Relaxed structures from a DFT study of these cases:
- the reaction OctSH → C8H17S* + H* (by S-H scission, opening one of the surface's Si-O bonds; OctSH = 1-octanethiol) on amorphous SiO2 with 4.1 OH per nm²
- the reaction OH* + OctSH → C8H17S* + H2O (OctSH = 1-octanethiol) on amorphous SiO2 with 4.1 OH per nm²
- 1-octanethiol adsorbed on amorphous SiO2 with 4.1 OH per nm²

They can include metastable forms and reference structures, such as a clean host or a free molecule. Learned potentials proposed many of the starting structures, and made any amorphous part.

A slab (C8H42O120SSi58), relaxed in r2SCAN+rVV10 with the first 68 atoms held:
229
Lattice="16.9037 0 0 -0.0083 17.1644 0 0 0 32.5" pbc="T T F"
H 10.616 1.342 6
H 2.16 9.924 6
H 2.668 0.668 6.221
H 15.612 7.37 6.189
H 7.798 8.538 6.236
H 11.116 9.25 6.221
H 7.156 15.952 6.189
H 16.246 17.12 6.236
O 8.445 7.943 6.618
O 16.893 16.526 6.618
O 2.127 1.013 6.933
O 10.575 9.595 6.933
O 16.772 5.327 7.092
O 8.316 13.909 7.092
H 2.018 3.974 7.212
H 10.465 12.556 7.212
Si 10.798 1.414 7.449
Si 15.903 6.655 7.436
Si 2.342 9.997 7.449
Si 7.447 15.237 7.436
O 12.301 2.023 7.744
Si 9.534 8.569 7.654
O 3.845 10.606 7.744
Si 1.078 17.151 7.654
H 5.013 0.811 7.884
H 13.46 9.394 7.884
Si 1.007 4.649 8.027
Si 9.455 13.231 8.027
O 9.667 2.399 8.086
O 14.518 6.223 8.148
O 2.218 8.501 8.092
O 1.211 10.981 8.086
O 6.062 14.805 8.148
O 10.665 17.083 8.092
O 10.306 7.273 8.21
O 1.85 15.855 8.21
O 16.693 7.598 8.481
O 8.237 16.18 8.481
O 14.925 2.126 8.704
O 6.469 10.708 8.704
O 0.374 0.865 8.784
O 1.732 5.892 8.81
O 8.822 9.447 8.784
O 10.179 14.474 8.81
O 10.386 4.781 8.875
O 1.93 13.363 8.875
Si 13.327 1.973 9.001
O 0.263 3.551 8.951
Si 1.32 7.47 8.968
Si 4.871 10.555 9.001
O 8.71 12.133 8.951
Si 9.767 16.052 8.968
Si 16.445 2.143 9.301
Si 9.608 3.452 9.312
Si 10.824 6.255 9.347
Si 7.989 10.725 9.301
Si 1.152 12.034 9.312
Si 2.368 14.837 9.347
O 13.062 0.506 9.647
O 4.606 9.089 9.647
O 8.096 3.811 9.835
O 16.543 12.393 9.835
O 12.956 3.131 10.101
O 4.5 11.713 10.101
O 10.35 2.717 10.562
O 1.894 11.3 10.562
O 10.039 6.651 10.685
O 1.583 15.233 10.685
Si 5.141 0.899 9.343
Si 13.622 9.441 9.33
O 6.21 2.077 9.529
O 14.748 10.573 9.464
O 12.415 6.216 9.661
Si 14.007 6.519 9.676
O 3.959 14.813 9.658
Si 5.544 15.137 9.659
O 14.2 8.085 9.989
O 5.739 16.702 9.971
O 12.265 9.793 10.147
O 3.78 1.214 10.171
O 1.262 7.894 10.53
O 9.701 16.449 10.536
Si 7.007 2.921 10.624
Si 15.453 11.473 10.573
O 14.882 5.772 10.839
O 6.438 14.383 10.792
O 16.473 1.961 10.896
O 8.044 10.569 10.908
Si 13.21 0.063 11.201
Si 4.751 8.687 11.229
O 14.278 12.33 11.297
O 5.948 3.829 11.444
O 10.569 11.177 11.485
O 14.604 16.502 11.466
O 7.921 1.943 11.557
O 2.085 2.502 11.611
O 6.153 7.989 11.597
Si 11.678 10.004 11.642
O 16.361 10.561 11.572
Si 3.271 1.4 11.705
Si 13.16 2.966 11.703
O 3.526 7.78 11.734
Si 4.728 11.606 11.698
O 8.599 12.997 11.743
O 11.982 16.312 11.701
O 0.12 4.341 11.781
Si 9.472 2.331 11.895
Si 0.53 2.766 11.931
Si 1.011 10.955 11.909
Si 9.026 11.429 11.883
O 14.624 3.498 12.048
Si 15.499 4.851 12.032
Si 1.955 8.128 11.967
Si 7.068 13.501 11.996
Si 10.417 16.661 11.963
O 13.149 1.407 12.098
O 4.686 10.051 12.097
O 6.195 12.142 12.058
Si 1.609 15.921 12.149
Si 10.043 7.32 12.155
O 11.052 8.606 12.203
O 2.723 17.114 12.25
O 0.16 16.575 12.37
O 10.211 1.03 12.488
O 1.761 9.664 12.493
O 4.469 2.029 12.64
O 8.557 7.793 12.56
O 12.855 10.574 12.639
O 12.146 3.689 12.73
O 3.712 12.379 12.69
Si 5.101 3.548 12.808
O 9.358 3.658 12.795
Si 13.629 12.01 12.751
O 0.904 12.268 12.837
Si 15.532 16.348 12.778
Si 7.007 7.906 12.974
O 3.857 4.545 13.071
O 10.443 6.137 13.189
O 1.363 7.242 13.164
O 9.884 15.729 13.162
O 1.77 14.762 13.281
O 15.263 14.84 13.291
O 0.277 2.111 13.383
O 8.887 10.871 13.386
O 12.593 13.116 13.351
O 6.989 14.121 13.486
O 15.388 5.365 13.57
O 14.917 12.146 13.749
Si 9.739 4.823 13.846
O 6.436 6.621 13.787
O 15.206 0.348 13.884
O 6.834 9.251 13.898
O 6.185 3.891 13.992
Si 1.236 13.383 13.959
Si 3.791 12.299 14.337
Si 12.159 3.596 14.38
O 1.503 4.317 14.372
H 4.762 10.28 14.419
Si 15.302 13.619 14.363
H 12.955 1.509 14.471
Si 16.096 1.6 14.456
Si 3.071 4.755 14.494
Si 7.784 10.457 14.484
H 1.327 3.404 14.623
O 8.412 5.242 14.621
Si 6.803 5.266 14.624
Si 10.364 15.789 14.727
O 15.164 2.872 14.799
Si 1.79 7.32 14.756
O 4.015 10.754 14.809
O 6.908 11.759 14.842
Si 12.567 13.812 14.837
O 11.919 15.276 14.767
O 12.257 2.044 14.866
O 10.759 4.172 14.908
Si 14.902 4.482 14.87
O 13.293 4.577 14.949
O 3.089 6.329 14.859
O 2.376 12.785 14.921
O 4.89 13.328 14.873
Si 6.504 13.351 14.855
O 16.822 13.587 14.896
H 2.709 9.439 14.96
H 10.815 0.804 15.161
O 2.09 8.786 15.318
O 10.219 0.073 15.386
O 14.095 13.916 15.411
O 3.688 3.795 15.638
H 0.538 5.78 15.573
O 9.485 14.731 15.598
O 0.08 1.143 15.726
O 0.596 6.741 15.681
O 8.62 9.937 15.773
O 11.604 12.955 15.842
H 11.666 11.998 15.88
H 9.998 13.965 15.902
H 7.88 14.506 16.115
H 4.355 4.192 16.218
O 15.576 5.008 16.23
H 7.034 7.586 16.198
O 6.992 14.105 16.171
H 15.752 5.95 16.332
H 4.537 7.797 16.504
H 16.573 0.949 16.569
S 6.198 5.36 16.64
H 8.157 9.888 16.612
H 5.892 9.835 16.755
C 6.506 7.132 17.038
H 4.935 11.953 17.238
H 3.441 9.891 17.332
H 3.84 14.145 17.311
C 5.224 7.881 17.35
H 1.344 14.345 17.434
H 2.434 12.07 17.512
C 5.487 9.352 17.655
H 7.185 7.126 17.893
C 4.226 10.105 18.064
C 4.431 11.612 18.15
H 4.723 7.408 18.201
C 3.305 13.894 18.232
H 2.127 15.722 18.216
C 3.125 12.383 18.304
C 1.979 14.642 18.273
H 6.251 9.448 18.439
H 3.865 9.718 19.024
H 5.111 11.858 18.974
H 3.948 14.226 19.055
H 1.431 14.426 19.193
H 2.643 12.111 19.251

A slab (H24O120Si58), relaxed in r2SCAN+rVV10 with the first 68 atoms held:
202
Lattice="16.9037 0 0 -0.0083 17.1644 0 0 0 32.5" pbc="T T F"
H 10.616 1.342 6
H 2.16 9.924 6
H 2.668 0.668 6.221
H 15.612 7.37 6.189
H 7.798 8.538 6.236
H 11.116 9.25 6.221
H 7.156 15.952 6.189
H 16.246 17.12 6.236
O 8.445 7.943 6.618
O 16.893 16.526 6.618
O 2.127 1.013 6.933
O 10.575 9.595 6.933
O 16.772 5.327 7.092
O 8.316 13.909 7.092
H 2.018 3.974 7.212
H 10.465 12.556 7.212
Si 10.798 1.414 7.449
Si 15.903 6.655 7.436
Si 2.342 9.997 7.449
Si 7.447 15.237 7.436
O 12.301 2.023 7.744
Si 9.534 8.569 7.654
O 3.845 10.606 7.744
Si 1.078 17.151 7.654
H 5.013 0.811 7.884
H 13.46 9.394 7.884
Si 1.007 4.649 8.027
Si 9.455 13.231 8.027
O 9.667 2.399 8.086
O 14.518 6.223 8.148
O 2.218 8.501 8.092
O 1.211 10.981 8.086
O 6.062 14.805 8.148
O 10.665 17.083 8.092
O 10.306 7.273 8.21
O 1.85 15.855 8.21
O 16.693 7.598 8.481
O 8.237 16.18 8.481
O 14.925 2.126 8.704
O 6.469 10.708 8.704
O 0.374 0.865 8.784
O 1.732 5.892 8.81
O 8.822 9.447 8.784
O 10.179 14.474 8.81
O 10.386 4.781 8.875
O 1.93 13.363 8.875
Si 13.327 1.973 9
O 0.263 3.551 8.951
Si 1.32 7.47 8.968
Si 4.871 10.555 9
O 8.71 12.133 8.951
Si 9.767 16.052 8.968
Si 16.445 2.143 9.301
Si 9.608 3.452 9.312
Si 10.824 6.255 9.346
Si 7.989 10.725 9.301
Si 1.152 12.034 9.312
Si 2.368 14.837 9.346
O 13.062 0.506 9.647
O 4.606 9.089 9.647
O 8.096 3.811 9.835
O 16.543 12.393 9.835
O 12.956 3.131 10.101
O 4.5 11.713 10.101
O 10.35 2.717 10.562
O 1.894 11.3 10.562
O 10.039 6.651 10.685
O 1.583 15.233 10.685
Si 5.177 0.866 9.329
Si 13.623 9.448 9.33
O 6.313 1.988 9.454
O 14.759 10.57 9.456
O 12.415 6.215 9.66
Si 14.005 6.524 9.67
O 3.959 14.797 9.66
Si 5.549 15.106 9.67
O 14.194 8.089 9.988
O 5.738 16.671 9.988
O 3.831 1.236 10.156
O 12.277 9.818 10.158
O 1.256 7.873 10.536
O 9.703 16.454 10.536
Si 7.003 2.893 10.568
Si 15.45 11.476 10.569
O 14.899 5.773 10.81
O 6.444 14.355 10.809
O 16.494 1.977 10.902
O 8.037 10.559 10.902
Si 13.203 0.097 11.215
Si 4.747 8.68 11.215
O 5.819 3.755 11.273
O 14.268 12.339 11.276
O 2.111 2.528 11.549
O 6.163 7.989 11.5
O 14.611 16.571 11.5
O 7.908 1.984 11.573
O 16.356 10.568 11.575
O 10.559 11.108 11.552
Si 3.268 1.398 11.669
Si 13.173 3.002 11.705
O 3.532 7.757 11.715
Si 11.715 9.979 11.671
Si 4.717 11.585 11.704
O 11.98 16.339 11.715
O 0.156 4.373 11.778
O 8.604 12.954 11.779
Si 9.465 2.361 11.91
Si 0.563 2.796 11.914
Si 1.009 10.944 11.91
Si 9.01 11.376 11.915
O 14.652 3.512 12.033
Si 15.522 4.87 12.011
Si 1.962 8.1 11.966
O 6.197 12.095 12.034
Si 7.067 13.453 12.01
Si 10.41 16.682 11.965
O 13.122 1.446 12.104
Si 10.059 7.344 12.143
O 4.666 10.028 12.104
Si 1.604 15.927 12.143
O 11.177 8.537 12.219
O 2.722 17.12 12.217
O 8.627 8.024 12.378
O 0.171 16.607 12.377
O 10.194 1.049 12.49
O 1.738 9.632 12.49
O 4.44 2.003 12.65
Si 5.187 3.454 12.74
O 12.181 3.769 12.726
O 12.889 10.585 12.651
Si 13.635 12.036 12.742
O 3.725 12.353 12.724
O 9.373 3.671 12.846
Si 7.093 7.862 12.814
O 0.917 12.254 12.846
Si 15.542 16.443 12.814
O 1.427 7.173 13.17
O 9.876 15.753 13.169
O 4.139 4.546 13.343
O 10.223 6.183 13.267
O 12.588 13.128 13.348
O 1.767 14.766 13.268
O 0.376 2.223 13.404
O 6.784 6.372 13.364
O 8.822 10.803 13.405
O 15.234 14.953 13.363
O 15.415 5.436 13.523
O 6.961 14.02 13.522
O 6.486 3.631 13.713
O 14.935 12.213 13.715
O 15.27 0.487 13.885
O 6.813 9.071 13.882
Si 9.684 4.809 13.955
Si 1.229 13.391 13.955
Si 12.209 3.672 14.379
Si 6.841 5.094 14.366
Si 3.755 12.256 14.377
Si 15.291 13.677 14.366
H 13.037 1.595 14.478
Si 16.178 1.732 14.471
H 4.573 10.176 14.455
Si 7.718 10.316 14.473
Si 1.925 7.248 14.73
Si 10.372 15.827 14.729
O 15.248 3.004 14.806
Si 4.104 5.239 14.833
O 3.47 6.709 14.758
O 6.79 11.589 14.805
Si 12.555 13.822 14.837
O 11.917 15.29 14.76
O 12.318 2.116 14.855
O 10.81 4.228 14.937
Si 14.946 4.618 14.875
O 8.365 5.041 14.879
O 3.865 10.701 14.85
O 2.355 12.809 14.937
O 4.877 13.243 14.95
Si 6.489 13.203 14.874
O 16.815 13.623 14.881
O 13.334 4.655 14.952
H 10.866 0.842 15.136
H 2.416 9.427 15.135
O 10.259 0.123 15.37
O 5.627 5.327 15.423
O 1.807 8.71 15.369
O 14.079 13.913 15.425
O 1.039 6.222 15.63
O 9.485 14.797 15.624
O 0.125 1.235 15.755
O 3.123 4.394 15.827
O 8.562 9.82 15.762
O 11.579 12.978 15.837
H 3.194 3.44 15.9
H 1.544 5.446 15.924
H 9.992 14.027 15.929
H 11.685 12.032 15.952
H 16.372 5.805 16.07
H 7.917 14.386 16.066
O 15.543 5.299 16.186
O 7.087 13.883 16.184
H 16.565 0.961 16.547
H 8.097 9.628 16.578

A slab (C8H40O119SSi58), relaxed in r2SCAN+rVV10 with the first 68 atoms held:
226
Lattice="16.9037 0 0 -0.0083 17.1644 0 0 0 32.5" pbc="T T F"
H 10.616 1.342 6
H 2.16 9.924 6
H 2.668 0.668 6.221
H 15.612 7.37 6.189
H 7.798 8.538 6.236
H 11.116 9.25 6.221
H 7.156 15.952 6.189
H 16.246 17.12 6.236
O 8.445 7.943 6.618
O 16.893 16.526 6.618
O 2.127 1.013 6.933
O 10.575 9.595 6.933
O 16.772 5.327 7.092
O 8.316 13.909 7.092
H 2.018 3.974 7.212
H 10.465 12.556 7.212
Si 10.798 1.414 7.449
Si 15.903 6.655 7.436
Si 2.342 9.997 7.449
Si 7.447 15.237 7.436
O 12.301 2.023 7.744
Si 9.534 8.569 7.654
O 3.845 10.606 7.744
Si 1.078 17.151 7.654
H 5.013 0.811 7.884
H 13.46 9.394 7.884
Si 1.007 4.649 8.027
Si 9.455 13.231 8.027
O 9.667 2.399 8.086
O 14.518 6.223 8.148
O 2.218 8.501 8.092
O 1.211 10.981 8.086
O 6.062 14.805 8.148
O 10.665 17.083 8.092
O 10.306 7.273 8.21
O 1.85 15.855 8.21
O 16.693 7.598 8.481
O 8.237 16.18 8.481
O 14.925 2.126 8.704
O 6.469 10.708 8.704
O 0.374 0.865 8.784
O 1.732 5.892 8.81
O 8.822 9.447 8.784
O 10.179 14.474 8.81
O 10.386 4.781 8.875
O 1.93 13.363 8.875
Si 13.327 1.973 9
O 0.263 3.551 8.951
Si 1.32 7.47 8.968
Si 4.871 10.555 9
O 8.71 12.133 8.951
Si 9.767 16.052 8.968
Si 16.445 2.143 9.301
Si 9.608 3.452 9.312
Si 10.824 6.255 9.346
Si 7.989 10.725 9.301
Si 1.152 12.034 9.312
Si 2.368 14.837 9.346
O 13.062 0.506 9.647
O 4.606 9.089 9.647
O 8.096 3.811 9.835
O 16.543 12.393 9.835
O 12.956 3.131 10.101
O 4.5 11.713 10.101
O 10.35 2.717 10.562
O 1.894 11.3 10.562
O 10.039 6.651 10.685
O 1.583 15.233 10.685
Si 5.178 0.865 9.328
Si 13.621 9.45 9.33
O 6.317 1.985 9.452
O 14.76 10.57 9.454
O 12.414 6.215 9.661
Si 14.004 6.526 9.668
O 3.959 14.797 9.66
Si 5.55 15.106 9.669
O 14.191 8.09 9.989
O 5.736 16.67 9.989
O 3.833 1.241 10.155
O 12.275 9.818 10.16
O 1.254 7.874 10.535
O 9.706 16.452 10.537
Si 7.003 2.892 10.567
Si 15.448 11.477 10.569
O 14.897 5.773 10.806
O 6.453 14.354 10.8
O 16.496 1.98 10.903
O 8.034 10.557 10.903
Si 13.204 0.101 11.216
Si 4.748 8.684 11.218
O 5.819 3.755 11.27
O 14.259 12.333 11.272
O 2.114 2.535 11.545
O 6.163 7.994 11.514
O 14.616 16.587 11.505
O 7.908 1.985 11.574
O 16.354 10.569 11.575
O 10.553 11.096 11.569
Si 3.268 1.403 11.666
Si 13.174 3.006 11.704
O 3.531 7.76 11.712
Si 11.719 9.977 11.676
Si 4.713 11.586 11.707
O 11.984 16.338 11.715
O 0.156 4.38 11.771
O 8.602 12.945 11.792
Si 9.466 2.355 11.908
Si 0.567 2.803 11.91
Si 1.008 10.947 11.91
Si 9.002 11.365 11.929
O 14.653 3.516 12.038
Si 15.523 4.875 12.007
Si 1.962 8.103 11.964
O 6.189 12.105 12.037
Si 7.067 13.457 12.01
Si 10.414 16.675 11.967
O 13.115 1.451 12.104
Si 10.061 7.343 12.138
O 4.668 10.03 12.105
Si 1.604 15.93 12.142
O 11.187 8.528 12.223
O 2.718 17.127 12.212
O 8.632 8.029 12.37
O 0.17 16.605 12.39
O 10.194 1.043 12.49
O 1.734 9.633 12.49
O 4.441 2.004 12.649
Si 5.189 3.455 12.738
O 12.184 3.779 12.724
O 12.898 10.574 12.652
Si 13.639 12.03 12.746
O 3.716 12.345 12.729
O 9.38 3.663 12.849
Si 7.1 7.872 12.822
O 0.913 12.258 12.844
Si 15.539 16.457 12.824
O 1.429 7.17 13.166
O 9.884 15.746 13.171
O 4.143 4.547 13.344
O 10.22 6.182 13.267
O 1.782 14.768 13.261
O 0.381 2.239 13.404
O 6.806 6.378 13.371
O 8.808 10.786 13.417
O 12.584 13.108 13.359
O 15.209 14.976 13.382
O 15.417 5.453 13.514
O 6.954 14.05 13.509
O 6.492 3.635 13.706
O 14.95 12.227 13.699
O 15.271 0.512 13.887
O 6.84 9.069 13.908
Si 1.229 13.4 13.949
Si 9.687 4.802 13.954
Si 12.218 3.682 14.376
Si 6.847 5.094 14.365
Si 3.753 12.266 14.383
Si 15.288 13.685 14.369
H 13.042 1.603 14.464
Si 16.184 1.753 14.474
Si 7.709 10.337 14.522
H 4.648 10.223 14.634
Si 1.933 7.248 14.723
Si 10.38 15.815 14.732
O 15.268 3.035 14.816
Si 4.109 5.238 14.835
O 3.476 6.707 14.755
H 9.381 8.092 14.835
O 6.792 11.634 14.796
O 11.923 15.273 14.764
O 12.334 2.129 14.854
O 10.819 4.238 14.939
Si 14.95 4.645 14.872
O 13.337 4.675 14.947
O 8.371 5.03 14.884
H 11.889 8.635 14.878
O 3.864 10.721 14.887
O 2.348 12.813 14.935
Si 6.481 13.246 14.868
O 4.868 13.271 14.935
O 16.817 13.656 14.868
Si 12.551 13.8 14.85
H 10.878 0.832 15.132
H 2.434 9.43 15.131
H 14.37 9.579 15.122
O 10.272 0.114 15.369
O 5.633 5.326 15.422
O 1.818 8.714 15.353
O 14.077 13.894 15.434
O 1.042 6.23 15.629
H 16.706 10.745 15.603
O 9.488 14.79 15.627
O 0.132 1.251 15.755
O 3.128 4.398 15.832
O 11.57 12.964 15.848
H 3.213 3.448 15.932
H 1.547 5.459 15.936
C 9.311 8.172 15.919
C 11.766 8.867 15.943
H 11.633 12.008 15.925
H 9.99 14.016 15.932
H 11.418 9.909 15.99
H 16.372 5.836 16.065
H 7.911 14.415 16.072
O 15.525 5.359 16.176
C 14.139 9.754 16.18
H 13.709 10.767 16.234
O 7.063 13.941 16.176
H 8.608 7.419 16.273
S 8.592 9.819 16.349
H 10.964 6.924 16.402
H 16.577 0.899 16.518
C 10.686 7.976 16.539
H 13.494 7.731 16.553
C 16.383 10.863 16.644
C 13.102 8.749 16.663
H 15.84 11.815 16.695
H 15.927 8.772 16.881
C 15.422 9.738 17.002
H 1.37 11.729 17.271
H 1.246 9.988 17.533
H 10.623 8.14 17.62
C 0.691 10.926 17.563
H 12.94 8.898 17.737
H 15.162 9.816 18.065
H 0.384 11.104 18.596

A slab (C8H40O119SSi58), relaxed in r2SCAN+rVV10 with the first 68 atoms held:
226
Lattice="16.9037 0 0 -0.0083 17.1644 0 0 0 32.5" pbc="T T F"
H 10.616 1.342 6
H 2.16 9.924 6
H 2.668 0.668 6.221
H 15.612 7.37 6.189
H 7.798 8.538 6.236
H 11.116 9.25 6.221
H 7.156 15.952 6.189
H 16.246 17.12 6.236
O 8.445 7.943 6.618
O 16.893 16.526 6.618
O 2.127 1.013 6.933
O 10.575 9.595 6.933
O 16.772 5.327 7.092
O 8.316 13.909 7.092
H 2.018 3.974 7.212
H 10.465 12.556 7.212
Si 10.798 1.414 7.449
Si 15.903 6.655 7.436
Si 2.342 9.997 7.449
Si 7.447 15.237 7.436
O 12.301 2.023 7.744
Si 9.534 8.569 7.654
O 3.845 10.606 7.744
Si 1.078 17.151 7.654
H 5.013 0.811 7.884
H 13.46 9.394 7.884
Si 1.007 4.649 8.027
Si 9.455 13.231 8.027
O 9.667 2.399 8.086
O 14.518 6.223 8.148
O 2.218 8.501 8.092
O 1.211 10.981 8.086
O 6.062 14.805 8.148
O 10.665 17.083 8.092
O 10.306 7.273 8.21
O 1.85 15.855 8.21
O 16.693 7.598 8.481
O 8.237 16.18 8.481
O 14.925 2.126 8.704
O 6.469 10.708 8.704
O 0.374 0.865 8.784
O 1.732 5.892 8.81
O 8.822 9.447 8.784
O 10.179 14.474 8.81
O 10.386 4.781 8.875
O 1.93 13.363 8.875
Si 13.327 1.973 9
O 0.263 3.551 8.951
Si 1.32 7.47 8.968
Si 4.871 10.555 9
O 8.71 12.133 8.951
Si 9.767 16.052 8.968
Si 16.445 2.143 9.301
Si 9.608 3.452 9.312
Si 10.824 6.255 9.346
Si 7.989 10.725 9.301
Si 1.152 12.034 9.312
Si 2.368 14.837 9.346
O 13.062 0.506 9.647
O 4.606 9.089 9.647
O 8.096 3.811 9.835
O 16.543 12.393 9.835
O 12.956 3.131 10.101
O 4.5 11.713 10.101
O 10.35 2.717 10.562
O 1.894 11.3 10.562
O 10.039 6.651 10.685
O 1.583 15.233 10.685
Si 5.177 0.866 9.329
Si 13.623 9.447 9.33
O 6.315 1.987 9.453
O 14.76 10.568 9.455
O 12.414 6.215 9.661
Si 14.005 6.524 9.67
O 3.959 14.797 9.66
Si 5.549 15.106 9.67
O 14.193 8.088 9.989
O 5.736 16.671 9.989
O 3.832 1.242 10.155
O 12.275 9.814 10.161
O 1.253 7.875 10.535
O 9.705 16.452 10.537
Si 7.002 2.893 10.568
Si 15.449 11.475 10.568
O 14.895 5.77 10.809
O 6.449 14.355 10.804
O 16.496 1.978 10.903
O 8.035 10.559 10.902
Si 13.202 0.099 11.214
Si 4.746 8.685 11.218
O 5.82 3.758 11.271
O 14.261 12.333 11.27
O 2.113 2.536 11.546
O 6.161 7.998 11.519
O 14.614 16.581 11.494
O 7.907 1.985 11.573
O 16.354 10.569 11.575
O 10.555 11.097 11.567
Si 3.268 1.405 11.667
Si 13.173 3.004 11.704
O 3.53 7.76 11.712
Si 11.718 9.976 11.675
Si 4.713 11.587 11.707
O 11.983 16.336 11.715
O 0.155 4.377 11.775
O 8.602 12.951 11.784
Si 9.465 2.354 11.909
Si 0.565 2.8 11.913
Si 1.008 10.948 11.911
Si 9.003 11.372 11.924
O 14.653 3.511 12.038
Si 15.521 4.871 12.011
Si 1.961 8.103 11.964
O 6.19 12.103 12.038
Si 7.065 13.457 12.011
Si 10.412 16.674 11.967
O 13.113 1.447 12.103
Si 10.059 7.342 12.139
O 4.664 10.031 12.105
Si 1.605 15.931 12.141
O 11.185 8.53 12.23
O 2.717 17.129 12.213
O 8.631 8.032 12.364
O 0.169 16.602 12.386
O 10.192 1.042 12.49
O 1.734 9.634 12.491
O 4.441 2.008 12.649
Si 5.188 3.459 12.739
O 12.182 3.775 12.725
O 12.898 10.575 12.652
Si 13.641 12.032 12.743
O 3.716 12.347 12.729
Si 7.103 7.876 12.826
O 0.912 12.26 12.844
Si 15.535 16.451 12.814
O 9.379 3.661 12.85
O 1.425 7.172 13.165
O 9.882 15.743 13.169
O 4.143 4.552 13.344
O 10.216 6.181 13.266
O 1.783 14.771 13.262
O 0.379 2.231 13.404
O 6.807 6.383 13.376
O 8.806 10.802 13.414
O 12.589 13.113 13.352
O 15.206 14.97 13.37
O 15.415 5.443 13.52
O 6.957 14.042 13.515
O 6.491 3.638 13.708
O 14.95 12.225 13.701
O 15.261 0.504 13.875
O 6.849 9.074 13.913
Si 1.229 13.403 13.948
Si 9.685 4.801 13.955
Si 12.215 3.675 14.377
Si 6.846 5.097 14.368
Si 3.751 12.267 14.383
Si 15.287 13.687 14.365
H 13.026 1.592 14.455
Si 16.181 1.736 14.471
Si 7.716 10.345 14.523
H 9.85 8.561 14.631
H 4.647 10.224 14.635
Si 1.928 7.251 14.723
Si 10.375 15.806 14.732
O 12.322 2.12 14.85
O 15.274 3.022 14.822
Si 4.108 5.245 14.835
O 3.472 6.713 14.752
O 6.781 11.626 14.809
Si 12.552 13.799 14.847
O 11.919 15.27 14.766
O 10.819 4.238 14.939
Si 14.953 4.631 14.878
O 8.37 5.032 14.886
O 3.861 10.722 14.887
O 2.345 12.813 14.936
Si 6.478 13.242 14.873
O 4.866 13.272 14.938
O 16.816 13.665 14.866
O 13.339 4.66 14.952
H 10.862 0.823 15.139
H 2.429 9.431 15.132
H 12.051 9.45 15.154
O 10.259 0.102 15.375
O 5.631 5.329 15.423
O 1.81 8.718 15.351
O 14.078 13.9 15.431
H 14.492 10.102 15.454
O 1.039 6.233 15.629
O 9.486 14.773 15.62
O 0.123 1.205 15.745
C 9.618 8.374 15.68
O 3.126 4.407 15.833
H 8.97 7.5 15.75
O 11.575 12.95 15.836
H 1.545 5.464 15.941
H 0.001 10.915 15.856
H 11.633 11.99 15.895
H 9.989 13.997 15.919
H 3.24 3.464 15.972
H 16.37 5.831 16.067
H 11.341 7.211 16.085
H 7.911 14.405 16.078
O 15.528 5.346 16.181
C 11.935 9.269 16.232
O 7.06 13.936 16.182
S 8.67 9.827 16.316
H 16.572 0.742 16.449
C 10.916 8.157 16.441
H 13.668 8.014 16.475
C 14.316 10.067 16.536
H 11.535 10.191 16.675
C 13.298 8.977 16.844
H 13.896 11.046 16.811
C 16.651 10.984 16.92
H 16.076 8.914 17.011
H 16.177 11.963 17.062
C 15.646 9.892 17.258
H 10.711 8.025 17.507
H 1.729 11.685 17.472
H 1.504 9.941 17.631
C 1.016 10.909 17.757
H 13.192 8.868 17.93
H 15.467 9.883 18.34
H 0.788 11.035 18.819
